Relaxed surfaces of VCo2B4 (Immm)

Miller indices refer to the conventional cell with roughly a = 3.0 Å, b = 12.4 Å, c = 3.0 Å. A slab's termination, or an adsorbate's site, needn't be the most stable one. Unless it was free, the lattice is the bulk crystal's, which may come from another functional.

A (010) slab (12 B, 6 Co and 3 V atoms), relaxed in r2SCAN:
21
Lattice="2.9571 0 0 0 2.9715 0 0 0 31.313" pbc="T T F"
Co 0 0 7.35
B 1.479 1.486 7.687
B 0 1.486 8.667
V 1.479 0 9.549
B 0 1.486 10.413
B 1.479 1.486 11.365
Co 0 0 11.809
Co 1.479 1.486 13.396
B 0 0 13.832
B 1.479 0 14.787
V 0 1.486 15.657
B 1.479 0 16.526
B 0 0 17.481
Co 1.479 1.486 17.917
Co 0 0 19.504
B 1.479 1.486 19.948
B 0 1.486 20.9
V 1.479 0 21.764
B 0 1.486 22.646
B 1.479 1.486 23.626
Co 0 0 23.963

A (121) slab (24 B, 12 Co and 6 V atoms), relaxed in r2SCAN:
42
Lattice="4.1921 0 0 0.0102 6.4631 0 0 0 25.273" pbc="T T F"
B 4.137 2.407 7.361
B 1.062 5.939 7.43
Co 2.162 2.785 7.566
B 1.065 1.124 7.705
V 3.178 0.302 7.767
Co 0.047 4.303 7.968
B 2.144 4.751 7.968
B 2.075 1.695 9.207
Co 0.042 2.126 9.4
B 3.144 5.29 9.374
V 1.043 6.125 9.699
B 3.138 0.481 9.94
Co 2.103 3.646 9.936
B 0.014 4.059 10.048
B 4.174 1.041 11.247
Co 2.083 1.454 11.384
B 1.047 4.618 11.366
V 3.134 5.437 11.653
Co 4.184 2.964 11.905
B 1.043 6.263 11.926
B 2.089 3.375 12.04
B 2.072 0.369 13.233
B 3.129 3.944 13.347
Co 4.17 0.78 13.368
V 1.038 4.77 13.62
Co 2.078 2.29 13.889
B 3.125 5.589 13.907
B 4.18 2.703 14.026
B 4.157 6.148 15.225
Co 2.059 0.098 15.336
B 1.023 3.263 15.333
V 3.128 4.082 15.574
Co 4.12 1.618 15.873
B 1.028 4.917 15.899
B 2.087 2.049 16.066
B 2.027 5.456 17.305
Co 4.125 5.904 17.305
V 0.983 3.442 17.506
B 3.097 2.62 17.568
Co 1.999 0.959 17.707
B 3.109 4.268 17.843
B 0.025 1.337 17.912

A (101) slab (40 B, 20 Co and 10 V atoms), relaxed in r2SCAN:
70
Lattice="4.1921 0 0 0 12.2275 0 0 0 25.0402" pbc="T T F"
B 1.061 5.291 7.336
B 1.061 6.936 7.336
V 3.172 6.114 7.476
B 2.128 4.311 8.219
B 2.128 7.916 8.219
B 4.117 1.908 8.38
Co 0.039 3.889 8.377
Co 0.039 8.338 8.377
B 4.117 10.319 8.38
Co 2.157 2.33 8.462
Co 2.157 9.897 8.462
B 1.039 0.85 9.166
B 1.039 11.377 9.166
V 3.162 0 9.362
B 3.126 5.239 9.428
B 3.126 6.988 9.428
V 1.044 6.114 9.479
B 2.059 1.809 10.365
Co 0.022 2.271 10.426
B 0.001 4.298 10.449
B 0.001 7.93 10.449
Co 0.022 9.956 10.426
B 2.059 10.418 10.365
Co 2.082 3.87 10.476
Co 2.082 8.357 10.476
V 1.002 0 11.418
B 3.12 0.868 11.416
B 3.12 11.359 11.416
B 1.027 5.249 11.527
V 3.117 6.114 11.523
B 1.027 6.979 11.527
B 4.147 1.824 12.492
Co 2.068 2.25 12.494
Co 4.159 3.863 12.546
B 2.08 4.29 12.548
B 2.08 7.938 12.548
Co 4.159 8.364 12.546
Co 2.068 9.977 12.494
B 4.147 10.404 12.492
V 3.11 0 13.517
B 1.007 0.865 13.513
B 1.007 11.362 13.513
B 3.107 5.245 13.624
V 1.033 6.114 13.623
B 3.107 6.982 13.624
B 2.034 1.816 14.591
Co 4.145 2.244 14.564
Co 2.013 3.842 14.614
Co 2.013 8.385 14.614
Co 4.145 9.984 14.564
B 2.034 10.411 14.591
B 4.168 4.305 14.676
B 4.168 7.923 14.676
V 0.991 0 15.561
B 3.101 0.875 15.612
B 3.101 11.353 15.612
V 3.065 6.114 15.678
B 0.996 5.263 15.874
B 0.996 6.964 15.874
Co 4.07 3.784 16.579
Co 4.07 8.444 16.579
Co 1.996 2.225 16.664
B 2.11 4.206 16.66
B 2.11 8.022 16.66
Co 1.996 10.003 16.664
B 4.099 1.803 16.821
B 4.099 10.425 16.821
V 3.055 0 17.565
B 0.974 0.823 17.704
B 0.974 11.405 17.704

A (141) slab (24 B, 12 Co and 6 V atoms), relaxed in r2SCAN:
42
Lattice="4.1921 0 0 -2.0756 7.4129 0 0 0 24.1872" pbc="T T F"
B 3.136 1 7.31
Co 0.064 6.691 7.554
B 2.147 7.175 7.595
V 1.069 1.718 7.855
B 3.146 2.522 8.014
B 2.004 3.835 7.978
Co 0.047 4.163 8.261
Co 2.091 5.587 8.93
B -1.034 7.309 9.045
B 0.002 5.871 9.346
V 3.14 0.614 9.564
B -0.022 2.682 9.605
Co 2.144 3.065 9.898
B 1.053 1.335 10.002
B 1.074 6.097 10.722
Co 0.022 4.357 10.827
B 2.117 4.726 11.052
V -1.045 6.812 11.218
B 2.087 1.504 11.406
B 3.136 0.121 11.723
Co 0.001 1.864 11.655
Co 2.096 3.179 12.533
B -1.04 4.921 12.464
B 0.009 3.538 12.781
V 1.065 5.643 12.969
B -0.021 0.317 13.135
Co 2.074 0.685 13.36
B -1.053 6.359 13.465
B 1.043 3.707 14.185
Co -0.048 1.977 14.289
B 2.118 2.36 14.582
V -1.044 4.428 14.623
B 0.018 6.584 14.841
B 1.055 5.146 15.142
Co 2.121 6.869 15.257
Co 2.049 0.879 15.926
B 0.092 1.207 16.209
B 3.143 2.52 16.173
V 1.027 3.324 16.333
B 2.065 5.28 16.592
Co -0.043 5.764 16.633
B -1.039 4.042 16.877
